Relaxed structures from a DFT study of one Re atom on free-standing monolayer 1H-WS2 with one S vacancy in the upper face

They can include metastable forms and reference structures, such as a clean host or a free molecule. Learned potentials proposed many of the starting structures, and made any amorphous part.

A slab (ReS53W27, net moment 3 μB), relaxed in r2SCAN+rVV10:
81
Lattice="14.2655 8.2362 0 -14.2655 8.2362 0 0 0 17" pbc="T T F"
Re 12.441 9.253 6.35
S -1.52 3.036 7.235
S 10.816 7.993 7.159
S -14.21 8.209 7.245
S -4.762 2.754 7.413
S 1.634 2.756 7.424
S -11.088 8.266 7.441
S -1.567 13.68 7.408
S 1.568 13.708 7.434
S -9.51 5.492 7.475
S -6.342 5.505 7.483
S -3.176 5.543 7.469
S 0.043 5.546 7.485
S 3.183 5.498 7.514
S 6.326 5.475 7.509
S -7.924 8.241 7.503
S -4.757 8.246 7.517
S -1.578 8.249 7.512
S 1.597 8.248 7.521
S 4.742 8.231 7.515
S 7.867 8.217 7.46
S -9.495 10.984 7.506
S -6.348 10.962 7.52
S -3.171 10.962 7.507
S 0.007 10.964 7.499
S 3.167 10.978 7.5
S 6.327 10.978 7.481
S -4.795 13.649 7.47
W -1.446 0.865 8.896
W 1.512 0.908 8.935
W 9.523 9.142 8.944
W -0.028 14.713 8.921
W -6.331 3.654 9.016
W -3.158 3.655 8.964
W 0.053 3.66 8.989
W -11.127 6.425 9
W 7.93 6.396 9.04
W -1.572 11.901 9.042
W 1.578 11.912 9.048
W 4.751 11.905 9.049
W -3.15 14.596 8.958
W 3.174 3.648 9.054
W -7.934 6.405 9.051
W -4.753 6.404 9.057
W -1.574 6.404 9.05
W 1.601 6.416 9.08
W 4.759 6.403 9.083
W -6.348 9.141 9.085
W -3.165 9.149 9.081
W -9.525 9.15 9.054
W 0.007 9.155 9.081
W 3.174 9.164 9.083
W 6.34 9.151 9.054
W -7.925 11.889 9.082
W -4.756 11.876 9.073
S 11.22 8.24 10.43
S -1.53 2.652 10.47
S 9.556 10.947 10.531
S -1.544 13.816 10.541
S 1.521 13.825 10.546
S 1.54 2.663 10.563
S -3.155 5.439 10.586
S -9.55 5.513 10.593
S -6.341 5.468 10.605
S 0.006 5.457 10.605
S 3.171 5.469 10.641
S 6.361 5.496 10.634
S -11.207 8.239 10.553
S -7.954 8.22 10.631
S -4.753 8.219 10.641
S -1.578 8.22 10.636
S 1.592 8.243 10.65
S 4.771 8.245 10.64
S 7.984 8.249 10.573
S -9.524 10.966 10.633
S -6.339 10.973 10.649
S -3.148 10.996 10.634
S 0.004 11.007 10.626
S 3.166 11.017 10.627
S 6.358 10.993 10.603
S -4.719 13.745 10.59

A slab (ReS53W27, net moment 3 μB), relaxed in r2SCAN+rVV10:
81
Lattice="14.2655 8.2362 0 -14.2655 8.2362 0 0 0 17" pbc="T T F"
S -2.203 2.567 6.589
S 2.201 2.566 6.589
S -0.001 0.09 6.7
S -10.936 8.143 6.896
S 10.934 8.143 6.896
S -1.573 13.726 6.928
S 1.571 13.726 6.928
Re -0.001 2.771 6.999
S -3.165 10.969 7.048
S -0.001 10.955 7.023
S 3.163 10.969 7.048
S -4.806 13.685 7.032
S 4.804 13.685 7.032
S -6.335 5.479 7.1
S -3.183 5.488 7.096
S 3.181 5.488 7.096
S 6.333 5.479 7.1
S -7.863 8.215 7.067
S -4.744 8.22 7.097
S -1.584 8.192 7.098
S 1.582 8.192 7.098
S 4.742 8.22 7.097
S 7.861 8.215 7.067
S -9.364 10.987 7.076
S -6.313 10.958 7.093
S 6.311 10.958 7.093
S 9.362 10.987 7.076
S -0.001 5.293 7.194
W -12.583 9.129 8.261
W 12.581 9.129 8.261
W -0.001 14.802 8.386
W -3.168 14.632 8.51
W 3.166 14.632 8.51
W -3.242 3.617 8.587
W 3.24 3.617 8.587
W -7.925 6.397 8.637
W 7.923 6.397 8.637
W -9.479 9.122 8.587
W 9.476 9.122 8.587
W -3.161 9.161 8.639
W -0.001 9.153 8.629
W 3.159 9.161 8.639
W -4.732 11.891 8.628
W -1.562 11.93 8.561
W 1.56 11.93 8.561
W 4.73 11.891 8.628
W -4.755 6.395 8.668
W -1.598 6.375 8.69
W 1.596 6.375 8.69
W 4.753 6.395 8.668
W -6.32 9.136 8.662
W 6.318 9.137 8.662
W -7.872 11.888 8.671
W 7.87 11.888 8.671
W -0.001 3.774 9.062
S -11.202 8.224 10.031
S 11.2 8.224 10.031
S -1.496 13.873 10.034
S 1.494 13.873 10.034
S -1.662 2.537 10.127
S 1.66 2.537 10.127
S -0.001 11.033 10.147
S -3.189 5.43 10.218
S 3.186 5.43 10.218
S -6.36 5.491 10.228
S 6.358 5.491 10.228
S -7.943 8.223 10.202
S -4.73 8.237 10.224
S 4.728 8.237 10.224
S 7.94 8.224 10.202
S -1.592 8.263 10.205
S 1.59 8.263 10.205
S -9.486 10.938 10.183
S 9.484 10.938 10.183
S -6.29 10.973 10.227
S -3.115 11.028 10.174
S 3.113 11.028 10.174
S 6.288 10.973 10.227
S -4.697 13.746 10.156
S 4.695 13.746 10.155
S -0.001 5.717 10.411

A slab (ReS53W27, net moment 3 μB), relaxed in r2SCAN+rVV10:
81
Lattice="14.2655 8.2362 0 -14.2655 8.2362 0 0 0 17" pbc="T T F"
Re -0.002 1.921 5.962
S -0.001 16.466 7.718
S -1.621 2.743 7.815
S 1.619 2.743 7.815
S -11.059 8.236 7.812
S 11.057 8.237 7.812
S -6.341 5.493 7.904
S -3.182 5.5 7.893
S -0.001 5.498 7.875
S 3.18 5.5 7.892
S 6.339 5.493 7.904
S -7.914 8.237 7.897
S -4.751 8.24 7.914
S -1.586 8.24 7.911
S 1.584 8.24 7.911
S 4.75 8.24 7.915
S 7.912 8.238 7.897
S -9.488 10.986 7.886
S -6.334 10.978 7.906
S -3.163 10.981 7.906
S -0.001 10.979 7.906
S 3.161 10.982 7.906
S 6.332 10.978 7.906
S 9.486 10.986 7.887
S -4.767 13.716 7.881
S -1.565 13.72 7.853
S 1.563 13.72 7.853
S 4.765 13.716 7.881
W -12.687 9.073 9.317
W 12.686 9.073 9.317
W -0.001 3.623 9.39
W -3.184 3.651 9.437
W 3.182 3.651 9.436
W -11.111 6.422 9.404
W 11.109 6.422 9.404
W -9.522 9.149 9.437
W 9.52 9.149 9.438
W -0.001 14.739 9.371
W -7.932 6.408 9.458
W -4.755 6.404 9.471
W -1.586 6.392 9.456
W 1.584 6.392 9.455
W 4.753 6.404 9.47
W 7.93 6.408 9.458
W -6.341 9.151 9.473
W -3.166 9.156 9.477
W -0.001 9.153 9.474
W 3.164 9.156 9.477
W 6.339 9.151 9.473
W -7.921 11.895 9.463
W -4.748 11.901 9.463
W -1.575 11.916 9.457
W 1.573 11.916 9.457
W 4.746 11.901 9.463
W 7.918 11.895 9.464
S -1.551 2.637 10.925
S 1.549 2.637 10.925
S -0.001 5.429 10.991
S -9.544 5.511 11.003
S -6.349 5.491 11.028
S -3.161 5.462 11.021
S 3.159 5.462 11.021
S 6.347 5.491 11.028
S 9.542 5.511 11.002
S -11.182 8.23 10.967
S -7.95 8.237 11.021
S -4.755 8.235 11.038
S -1.582 8.221 11.032
S 1.58 8.221 11.032
S 4.753 8.235 11.038
S 7.948 8.237 11.021
S 11.18 8.23 10.968
S -9.524 10.972 11.012
S -6.336 10.987 11.031
S -3.157 11.004 11.031
S -0.001 11.002 11.029
S 3.155 11.004 11.031
S 6.333 10.987 11.032
S 9.521 10.972 11.013
S -1.541 13.826 10.971
S 1.539 13.826 10.971

A slab (ReS53W27, net moment 1 μB), relaxed in r2SCAN+rVV10:
81
Lattice="14.2655 8.2362 0 -14.2655 8.2362 0 0 0 17" pbc="T T F"
S -0.001 -0.001 6.775
S -1.589 2.773 6.811
S 1.587 2.774 6.811
S -11.07 8.224 6.811
S 11.068 8.224 6.811
S -1.609 13.71 6.811
S 1.607 13.71 6.811
S -4.757 2.746 6.858
S 4.755 2.746 6.858
S -9.492 5.48 6.853
S -6.334 5.489 6.868
S -3.173 5.496 6.864
S -0.001 5.512 6.853
S 3.171 5.496 6.864
S 6.332 5.489 6.868
S 9.49 5.48 6.853
S -7.92 8.235 6.864
S -4.756 8.236 6.874
S -1.588 8.242 6.868
S 1.586 8.242 6.868
S 4.754 8.236 6.874
S 7.918 8.235 6.864
S -6.346 10.976 6.868
S -3.175 10.977 6.864
S -0.001 10.98 6.858
S 3.173 10.977 6.864
S 6.344 10.976 6.868
W -1.58 0.911 8.34
W 1.579 0.912 8.339
W -0.001 14.648 8.339
W -6.337 3.658 8.43
W -3.164 3.655 8.414
W -0.001 3.66 8.389
W 3.162 3.655 8.414
W 6.335 3.658 8.43
W -11.096 6.405 8.389
W -7.924 6.405 8.427
W -4.753 6.404 8.435
W -1.586 6.408 8.427
W 1.584 6.409 8.427
W 4.751 6.404 8.435
W 7.921 6.404 8.427
W 11.094 6.405 8.389
W -9.519 9.148 8.414
W -6.344 9.149 8.435
W 6.342 9.149 8.435
W 9.517 9.147 8.414
W -3.171 9.155 8.435
W -0.001 9.156 8.43
W 3.169 9.155 8.435
W -4.759 11.895 8.427
W -1.585 11.905 8.414
W 1.583 11.905 8.414
W 4.757 11.895 8.427
S -4.743 2.737 9.983
S -1.551 2.699 9.951
S 1.549 2.699 9.951
S 4.741 2.738 9.982
S -9.523 5.497 9.977
S -6.341 5.488 9.995
S -3.163 5.478 9.99
S -0.001 5.477 9.977
S 3.16 5.478 9.99
S 6.339 5.488 9.995
S 9.521 5.497 9.977
S -11.154 8.228 9.951
S -7.941 8.235 9.99
S -4.756 8.236 9.998
S -1.584 8.237 9.995
S 1.582 8.237 9.995
S 4.754 8.236 9.999
S 7.939 8.235 9.99
S 11.152 8.228 9.952
S -6.344 10.982 9.995
S -3.165 10.995 9.99
S -0.001 10.996 9.983
S 3.162 10.995 9.99
S 6.342 10.982 9.995
S -1.564 13.78 9.952
S 1.562 13.78 9.951
Re 0.001 -0.001 10.225

A slab (ReS53W27, net moment 3 μB), relaxed in r2SCAN+rVV10:
81
Lattice="14.2655 8.2362 0 -14.2655 8.2362 0 0 0 17" pbc="T T F"
S -0.008 0.058 5.784
S -1.621 2.794 5.923
S 11.06 8.256 5.928
S 3.248 10.954 5.905
S -1.646 13.736 5.895
S 1.546 13.726 5.872
S 1.585 2.721 5.982
S -4.777 2.771 6.002
S -9.572 5.527 6.024
S -6.376 5.526 6.042
S -3.201 5.532 6.027
S -0.024 5.519 6.001
S 3.154 5.477 6.025
S 6.328 5.475 6.043
S 9.494 5.506 6.02
S -11.149 8.224 6.01
S 1.553 8.24 5.999
S 4.764 8.212 6.003
S 7.918 8.236 6.008
S -1.597 8.266 6.04
S -3.192 11.001 6.035
S -0.051 10.978 5.952
S 6.351 10.993 6.001
S -7.968 8.252 6.065
S -4.782 8.265 6.066
S -9.535 10.964 6.056
S -6.363 10.986 6.065
Re -0.025 14.734 7.308
W -1.543 0.933 7.404
W 1.614 11.865 7.409
W 1.458 0.847 7.488
W -0.025 3.65 7.521
W 11.132 6.464 7.512
W 3.165 9.151 7.53
W 9.517 9.169 7.55
W 4.742 11.906 7.539
W -1.575 11.966 7.538
W 3.133 3.641 7.589
W -6.354 3.677 7.579
W -3.178 3.671 7.554
W 6.312 3.658 7.621
W -7.985 6.416 7.605
W -4.78 6.424 7.611
W -1.599 6.424 7.588
W 1.564 6.411 7.572
W 4.738 6.4 7.589
W 7.92 6.42 7.589
W -9.583 9.135 7.613
W -6.374 9.163 7.631
W -3.173 9.185 7.613
W 0.007 9.197 7.573
W 6.338 9.158 7.567
W -4.758 11.924 7.604
W 2.998 14.599 7.566
S -1.558 2.675 9.063
S 1.492 2.652 9.086
S -4.751 2.752 9.125
S -3.175 5.484 9.147
S -0.014 5.466 9.121
S 3.135 5.484 9.146
S 9.559 5.55 9.123
S -11.289 8.176 9.12
S 1.589 8.258 9.121
S 4.737 8.253 9.124
S 7.939 8.261 9.134
S 11.204 8.283 9.057
S -3.139 11.047 9.147
S 3.154 10.999 9.059
S 6.317 10.996 9.124
S 4.627 13.726 9.121
S -1.427 13.857 9.09
S 4.697 2.732 9.174
S -6.382 5.496 9.161
S 6.328 5.506 9.163
S -7.992 8.231 9.181
S -4.764 8.256 9.18
S -1.567 8.27 9.152
S -6.349 11.005 9.182
S 0.041 11.153 9.16
W 0.945 13.504 9.366
S 1.875 14.023 11.216

A slab (ReS53W27, net moment 3 μB), relaxed in r2SCAN+rVV10:
81
Lattice="14.2655 8.2362 0 -14.2655 8.2362 0 0 0 17" pbc="T T F"
S -0.012 0.06 5.801
S 1.61 13.73 5.838
S -1.696 13.661 5.879
S -1.622 2.775 5.959
S 1.589 2.756 6.004
S -6.343 5.496 6.049
S -3.19 5.516 6.048
S -0.011 5.529 6.037
S -11.139 8.291 5.995
S 11.074 8.251 5.969
S 0.01 11.008 6.027
S 3.138 10.999 6.044
S 6.336 10.961 6.048
S 9.492 10.981 6.037
S 4.797 13.686 5.961
S 3.163 5.485 6.089
S 6.316 5.48 6.11
S 9.476 5.491 6.063
S 4.738 8.233 6.086
S 7.909 8.224 6.069
S -7.973 8.269 6.076
S -4.791 8.255 6.083
S -1.605 8.266 6.06
S 1.575 8.251 6.062
S -9.529 10.956 6.113
S -6.38 10.989 6.103
S -3.211 10.977 6.057
Re -0.03 14.674 7.213
W -1.52 0.924 7.448
W 1.434 0.897 7.505
W 3.141 14.639 7.453
W -3.121 14.66 7.541
W 3.129 3.635 7.641
W -3.176 3.659 7.585
W -0.024 3.655 7.553
W -7.952 6.41 7.589
W -4.772 6.411 7.626
W -1.6 6.423 7.612
W 1.566 6.417 7.626
W 7.922 6.41 7.649
W -9.587 9.105 7.643
W -3.187 9.168 7.634
W -0.006 9.187 7.611
W 3.143 9.181 7.624
W 6.334 9.153 7.635
W 9.525 9.152 7.594
W -4.767 11.907 7.638
W -1.581 11.931 7.558
W 4.737 11.901 7.582
W 7.914 11.895 7.607
W 1.566 12.038 7.574
W 6.31 3.653 7.679
W 4.733 6.409 7.662
W -6.379 9.156 7.657
S -1.373 13.849 9.024
S -1.556 2.675 9.095
S 1.478 2.67 9.131
S 11.228 8.25 9.083
S 0.018 11.076 9.138
S 3.112 11.072 9.146
S 4.684 13.744 9.095
S -4.747 2.741 9.16
S -6.373 5.49 9.17
S -3.174 5.479 9.17
S -0.026 5.469 9.157
S 3.128 5.478 9.205
S 6.329 5.501 9.226
S 9.578 5.529 9.166
S -11.448 8.111 9.213
S -7.987 8.204 9.197
S -4.771 8.238 9.2
S -1.585 8.261 9.181
S 1.562 8.265 9.186
S 4.73 8.267 9.202
S 7.951 8.252 9.19
S -9.575 10.936 9.216
S -6.347 10.987 9.224
S -3.141 11.025 9.172
S 6.317 11 9.171
W 1.333 14.418 9.329
S 1.568 13.382 11.199

A slab (ReS53W27, net moment 3 μB), relaxed in r2SCAN+rVV10:
81
Lattice="14.2655 8.2362 0 -14.2655 8.2362 0 0 0 17" pbc="T T F"
S 0.189 0.649 6.512
S -2.005 13.253 6.778
S 11.214 8.135 6.863
S -1.591 2.97 6.963
S -4.742 2.753 7.075
S 1.696 2.885 7.107
S 0.024 5.589 7.15
S 7.935 8.215 7.09
S -11.068 8.264 7.149
S 6.325 10.988 7.144
S -4.922 13.603 7.064
Re -0.842 15.173 7.109
S -6.348 5.495 7.173
S -3.182 5.546 7.165
S 3.188 5.526 7.199
S 6.298 5.466 7.183
S -7.938 8.231 7.211
S -4.787 8.211 7.229
S -1.595 8.241 7.222
S 4.753 8.241 7.174
S 1.593 8.256 7.202
S -3.247 10.832 7.207
S -6.388 10.922 7.21
S -0.003 10.943 7.202
S -9.502 10.983 7.212
S 3.128 11.014 7.203
S 4.717 13.743 7.186
S 1.351 13.862 7.318
W -1.397 1.089 8.322
W -3.238 14.469 8.471
W 1.537 0.982 8.563
W -3.147 3.66 8.648
W 0.021 3.711 8.632
W 9.611 9.114 8.565
W 7.926 6.392 8.684
W 6.376 9.148 8.693
W -1.63 11.797 8.717
W -4.798 11.854 8.738
W 4.749 11.906 8.733
W 7.945 11.87 8.686
W 3.192 3.694 8.761
W -11.132 6.436 8.759
W -7.937 6.39 8.75
W -4.768 6.38 8.763
W -1.581 6.405 8.751
W 1.599 6.429 8.761
W 4.762 6.424 8.759
W -6.369 9.12 8.797
W -3.202 9.095 8.807
W 0.006 9.141 8.781
W -9.528 9.153 8.767
W 3.183 9.164 8.752
W -7.935 11.887 8.776
W 1.534 11.911 8.784
W 0.145 14.806 9.114
S 11.358 8.185 9.931
S -1.51 2.649 10.132
S 1.522 2.702 10.222
S 9.539 5.509 10.226
S 8.052 8.254 10.195
S 9.575 10.886 10.184
S -1.661 13.717 10.222
S 4.742 2.743 10.342
S -6.346 5.426 10.297
S -3.159 5.425 10.287
S -9.519 5.495 10.302
S 0.009 5.462 10.287
S 3.178 5.511 10.335
S 6.368 5.517 10.304
S -7.968 8.2 10.342
S -1.576 8.202 10.35
S 1.612 8.246 10.334
S -11.231 8.286 10.262
S 4.808 8.266 10.298
S -6.356 10.97 10.344
S -3.203 10.957 10.329
S -0.034 10.974 10.334
S 3.175 10.987 10.307
S 6.372 10.966 10.262
S -4.787 8.182 10.364
S 1.73 13.67 10.488

A slab (ReS53W27, net moment 3 μB), relaxed in r2SCAN+rVV10:
81
Lattice="14.2655 8.2362 0 -14.2655 8.2362 0 0 0 17" pbc="T T F"
S -2.174 13.561 6.689
S 2.171 13.56 6.688
S -0.002 11.124 6.969
S -1.599 2.719 7.074
S 1.597 2.72 7.073
S -3.172 5.488 7.132
S -0.001 5.484 7.096
S 3.171 5.488 7.132
S -11.058 8.264 7.093
S -1.601 8.252 7.076
S 1.599 8.252 7.076
S 11.055 8.263 7.094
S -3.328 10.901 7.053
S 3.326 10.901 7.052
S -0.001 16.29 7.075
S -4.751 2.752 7.158
S 4.749 2.752 7.157
S -9.364 5.492 7.153
S -6.307 5.484 7.176
S 6.306 5.484 7.176
S 9.362 5.492 7.154
S -7.914 8.237 7.17
S -4.789 8.212 7.158
S 4.787 8.212 7.158
S 7.912 8.237 7.171
S -6.404 10.966 7.161
S 6.402 10.966 7.161
Re -0.001 13.792 7.26
W -1.768 11.949 8.492
W 1.765 11.948 8.491
W -0.001 3.613 8.634
W -11.046 6.413 8.629
W 11.044 6.414 8.63
W -12.696 9.099 8.614
W 12.694 9.098 8.614
W -0.001 9.224 8.58
W -6.312 3.658 8.741
W -3.144 3.65 8.691
W 3.142 3.65 8.69
W 6.31 3.659 8.741
W -7.875 6.414 8.745
W -4.732 6.396 8.728
W -1.575 6.42 8.659
W 1.573 6.42 8.659
W 4.73 6.396 8.728
W 7.873 6.414 8.746
W -9.517 9.158 8.715
W -6.353 9.151 8.738
W -3.182 9.153 8.672
W 3.18 9.153 8.672
W 6.351 9.151 8.738
W 9.514 9.158 8.715
W -4.807 11.876 8.695
W 4.805 11.876 8.694
W -0.001 15.04 9.164
S -0.001 11.142 10.009
S -1.53 2.658 10.209
S 1.528 2.658 10.209
S -9.502 5.498 10.246
S -0.001 5.468 10.202
S 9.5 5.498 10.247
S -11.159 8.22 10.216
S 11.157 8.22 10.217
S -1.531 8.292 10.189
S 1.529 8.292 10.189
S -3.163 11 10.217
S 3.16 11.001 10.216
S -4.709 2.748 10.284
S 4.707 2.747 10.284
S -6.302 5.489 10.312
S -3.112 5.489 10.259
S 3.11 5.489 10.259
S 6.3 5.489 10.312
S -7.941 8.247 10.306
S -4.729 8.242 10.276
S 4.726 8.242 10.276
S 7.938 8.248 10.306
S -6.358 10.984 10.299
S 6.355 10.984 10.299
S -1.674 13.736 10.253
S 1.672 13.736 10.252

A slab (ReS53W27, net moment 3 μB), relaxed in r2SCAN+rVV10:
81
Lattice="14.2655 8.2362 0 -14.2655 8.2362 0 0 0 17" pbc="T T F"
S -0.286 0.164 5.86
Re -13.586 7.843 7.653
S -11.16 8.231 7.831
S 1.556 13.784 7.831
S -4.717 2.723 7.938
S -1.507 2.655 7.917
S 1.642 2.836 7.934
S -9.514 5.492 7.922
S -6.336 5.482 7.944
S -3.149 5.455 7.95
S 7.966 8.234 7.95
S 11.212 8.212 7.917
S -7.95 8.251 7.945
S 3.144 10.994 7.945
S 6.349 10.98 7.944
S -1.636 13.63 7.934
S 4.753 2.781 7.967
S 0.011 5.51 7.954
S 3.186 5.523 7.977
S 6.341 5.5 7.97
S -4.761 8.215 7.964
S -1.593 8.229 7.97
S 1.585 8.244 7.966
S 4.77 8.25 7.964
S -6.348 10.976 7.966
S -3.19 10.95 7.977
S -0.032 10.964 7.967
S -4.767 13.706 7.954
W -1.334 0.769 9.402
W 1.581 1.068 9.489
W -6.32 3.648 9.5
W -3.116 3.601 9.492
W 0.031 3.657 9.496
W 6.341 3.666 9.533
W -11.135 6.428 9.451
W -7.945 6.408 9.493
W -4.748 6.375 9.513
W -1.582 6.392 9.52
W 1.591 6.421 9.534
W 4.767 6.43 9.537
W 7.938 6.409 9.52
W -6.356 9.139 9.519
W -3.186 9.128 9.537
W -0.005 9.147 9.533
W 9.588 9.133 9.492
W -9.556 9.175 9.499
W 3.172 9.17 9.519
W 6.37 9.159 9.513
W -4.766 11.882 9.534
W 1.541 11.923 9.499
W 4.742 11.911 9.493
W -3.152 14.616 9.495
W -0.136 14.568 9.489
W 3.184 3.701 9.553
W -1.614 11.863 9.553
S -1.485 2.585 11.005
S -9.554 5.515 11.037
S 11.284 8.228 11.005
S -11.184 8.252 11.031
S 1.526 13.794 11.031
S -4.708 2.717 11.053
S 1.554 2.804 11.14
S -3.151 5.43 11.068
S -6.352 5.477 11.061
S -0.004 5.48 11.078
S 3.181 5.53 11.11
S 6.354 5.503 11.094
S 9.517 5.498 11.078
S -7.972 8.238 11.061
S -4.776 8.199 11.085
S -1.59 8.216 11.094
S 7.986 8.249 11.068
S 1.594 8.252 11.094
S 4.776 8.271 11.085
S -9.508 10.972 11.094
S -6.35 10.965 11.093
S -3.199 10.952 11.11
S 0.009 10.983 11.094
S 3.144 11.02 11.061
S 6.345 10.997 11.061
S -1.652 13.723 11.14

A slab (ReS53W27, net moment 3 μB), relaxed in r2SCAN+rVV10:
81
Lattice="14.2655 8.2362 0 -14.2655 8.2362 0 0 0 17" pbc="T T F"
S 10.839 8.354 5.829
W 11.799 7.903 7.683
S 14.203 8.245 7.725
S -1.628 13.802 7.819
S -4.663 2.702 7.937
S 1.604 2.779 7.928
S -9.491 5.509 7.912
S -6.305 5.491 7.944
S -11.125 8.295 7.902
S 1.616 8.26 7.945
S -0.008 11.002 7.926
S 3.191 10.998 7.92
S 6.391 10.979 7.931
S 1.577 13.741 7.861
S -1.552 2.793 7.96
S 4.768 2.766 7.967
S -3.147 5.516 7.961
S 0.023 5.538 7.952
S 3.193 5.506 7.964
S 6.358 5.497 7.984
S 4.807 8.244 7.952
S 8.037 8.221 7.952
S -7.922 8.254 7.954
S -4.751 8.254 7.973
S -1.579 8.26 7.957
S -6.339 10.987 7.992
S -3.19 10.991 7.971
S -4.777 13.694 7.999
W 1.463 0.926 9.429
W -11.122 6.443 9.437
W -0.004 14.718 9.361
Re -1.305 1.081 9.528
W -6.286 3.646 9.492
W -3.128 3.679 9.518
W 0.021 3.708 9.518
W 3.176 3.667 9.524
W 6.34 3.666 9.549
W -7.917 6.41 9.495
W -4.738 6.416 9.523
W -1.563 6.436 9.524
W 1.61 6.437 9.519
W 4.773 6.422 9.53
W 7.95 6.411 9.546
W 9.691 9.097 9.463
W -9.533 9.164 9.504
W -6.347 9.152 9.539
W -3.158 9.168 9.532
W 0.021 9.179 9.5
W 3.206 9.181 9.499
W 6.412 9.159 9.502
W -1.584 11.936 9.493
W 1.585 11.938 9.463
W 4.778 11.914 9.477
W -4.759 11.89 9.571
W -3.18 14.529 9.591
S -9.538 5.518 11.024
S 11.354 8.248 10.982
S -11.22 8.255 11.006
S 9.575 10.928 11.042
S 0.013 11.025 11.043
S 3.179 11.032 11.039
S 6.376 10.997 11.045
S -1.476 13.785 11.049
S 1.539 13.833 10.982
S 1.552 2.689 11.055
S -1.524 2.799 11.129
S -6.329 5.475 11.061
S -3.148 5.506 11.086
S 0.03 5.532 11.087
S 3.179 5.503 11.09
S 6.343 5.511 11.103
S -7.957 8.223 11.076
S -4.747 8.24 11.095
S -1.554 8.267 11.083
S 1.618 8.28 11.067
S 4.804 8.274 11.069
S 8.047 8.273 11.051
S -9.524 10.972 11.094
S -6.353 10.967 11.12
S -3.124 11.004 11.097
S 9.465 5.48 11.171

A slab (ReS53W27, net moment 3 μB), relaxed in r2SCAN+rVV10:
81
Lattice="14.2655 8.2362 0 -14.2655 8.2362 0 0 0 17" pbc="T T F"
S -14.114 8.193 6.813
S -10.882 8.164 6.768
S 1.756 13.629 6.784
S -9.362 5.423 6.903
S 9.269 5.364 6.93
S 0.004 5.755 6.928
S 10.882 8.089 6.949
S -4.693 2.719 7.017
S 1.547 2.811 6.983
S 4.718 2.76 6.978
S -1.524 2.948 6.997
S -6.254 5.475 6.976
S 3.128 5.509 7.009
S 6.229 5.462 7.015
S -3.134 5.572 7.009
S -7.847 8.218 6.951
S 4.735 8.221 7.006
S 7.855 8.185 7.017
S -4.722 8.278 7.002
S 1.588 8.336 7.004
S -1.595 8.364 7.014
S -6.404 10.946 7.005
S 6.401 10.94 6.98
S -3.184 11.049 7.022
S 3.224 10.962 6.961
S -0.025 11.061 6.994
S -1.637 13.833 7.029
W -12.415 8.932 8.348
W -10.96 6.356 8.419
W 0.365 14.589 8.384
W -6.292 3.646 8.549
W 3.125 3.654 8.541
W -0.021 4.068 8.549
W -7.857 6.383 8.509
W 12.577 7.862 8.541
W -9.466 9.116 8.491
W 1.647 11.924 8.506
W 4.818 11.88 8.514
Re -0.492 1.593 8.566
W 6.271 3.629 8.573
W -3.161 3.745 8.575
W 10.689 6.228 8.565
W 7.8 6.333 8.588
W -4.722 6.45 8.562
W 4.687 6.402 8.588
W 1.579 6.517 8.574
W -1.565 6.552 8.58
W -6.337 9.133 8.56
W 6.314 9.13 8.569
W 9.432 9.117 8.575
W -3.178 9.233 8.586
W 3.188 9.188 8.564
W 0.003 9.257 8.574
W -4.849 11.861 8.583
W -1.593 11.995 8.563
S 1.433 2.555 9.982
S -11.025 8.135 10.045
S -1.485 14.001 10.006
S -4.72 2.737 10.116
S -9.436 5.472 10.054
S -6.302 5.487 10.104
S 3.103 5.469 10.137
S -3.153 5.575 10.135
S -7.918 8.199 10.09
S 4.728 8.243 10.147
S 7.851 8.203 10.14
S -4.748 8.268 10.141
S 1.595 8.345 10.141
S -9.584 10.925 10.103
S -6.417 10.927 10.144
S 3.214 11.025 10.097
S 6.371 10.981 10.109
S -3.17 11.07 10.143
S 0.019 11.107 10.11
S 1.746 13.764 10.072
S -1.538 2.964 10.16
S 6.225 5.447 10.158
S 9.292 5.369 10.232
S 0.012 5.726 10.208
S 10.898 8.1 10.18
S -1.585 8.366 10.152

A slab (ReS53W27, net moment 3 μB), relaxed in r2SCAN+rVV10:
81
Lattice="14.2655 8.2362 0 -14.2655 8.2362 0 0 0 17" pbc="T T F"
S 10.903 8.145 6.821
S -10.984 8.171 6.832
S -7.872 8.219 6.946
S 7.814 8.215 6.95
S -0.065 0.106 7.041
S -1.582 2.748 7.009
S 1.591 2.83 6.956
S 4.758 2.761 6.96
S -6.33 5.485 6.973
S -3.17 5.466 7.013
S -0.016 5.481 7.035
S 3.142 5.5 7.015
S 6.286 5.489 6.975
S 9.451 5.455 6.97
S -4.726 8.227 6.997
S -1.587 8.227 7.037
S 1.543 8.239 7.034
S 4.681 8.243 6.997
S -6.341 10.969 6.975
S -3.161 10.989 7.009
S -0.027 11.008 7.035
S 3.113 10.999 7.009
S 6.298 10.98 6.973
S 9.477 10.985 6.959
S 4.756 13.705 6.964
S -1.595 13.777 7.006
S 1.536 13.773 6.995
Re 12.32 9.097 8.433
W -12.46 9.195 8.41
W 6.333 3.656 8.533
W -11.086 6.423 8.507
W -7.92 6.399 8.523
W 7.866 6.394 8.529
W 11.008 6.427 8.514
W -9.461 9.134 8.488
W -6.327 9.138 8.539
W 9.409 9.113 8.491
W 6.278 9.151 8.541
W -4.776 11.885 8.549
W 4.729 11.899 8.546
W 7.895 11.888 8.531
W -3.199 3.619 8.551
W 0.036 3.664 8.606
W 3.181 3.651 8.556
W -4.758 6.393 8.56
W -1.597 6.383 8.599
W 1.559 6.401 8.599
W 4.723 6.411 8.564
W -3.173 9.157 8.58
W -0.022 9.168 8.6
W 3.126 9.169 8.581
W -1.61 11.945 8.578
W 1.554 11.951 8.577
W -0.017 14.748 8.569
W -0.061 0.714 9.955
S -1.584 2.649 10.122
S -3.197 5.443 10.133
S -9.518 5.503 10.086
S -6.359 5.477 10.102
S 3.166 5.476 10.138
S 6.313 5.478 10.109
S 9.458 5.485 10.093
S -11.032 8.232 10.06
S -7.914 8.224 10.087
S -4.762 8.227 10.125
S 4.717 8.245 10.128
S 7.854 8.223 10.091
S 10.94 8.205 10.093
S -9.484 10.949 10.087
S 9.454 10.942 10.085
S -6.355 10.969 10.105
S -3.187 11.007 10.135
S -0.026 11.032 10.146
S 3.141 11.021 10.132
S 6.311 10.984 10.104
S -1.614 13.842 10.113
S 1.564 13.845 10.12
S 1.608 2.697 10.179
S -0.015 5.481 10.176
S -1.605 8.234 10.155
S 1.561 8.247 10.159
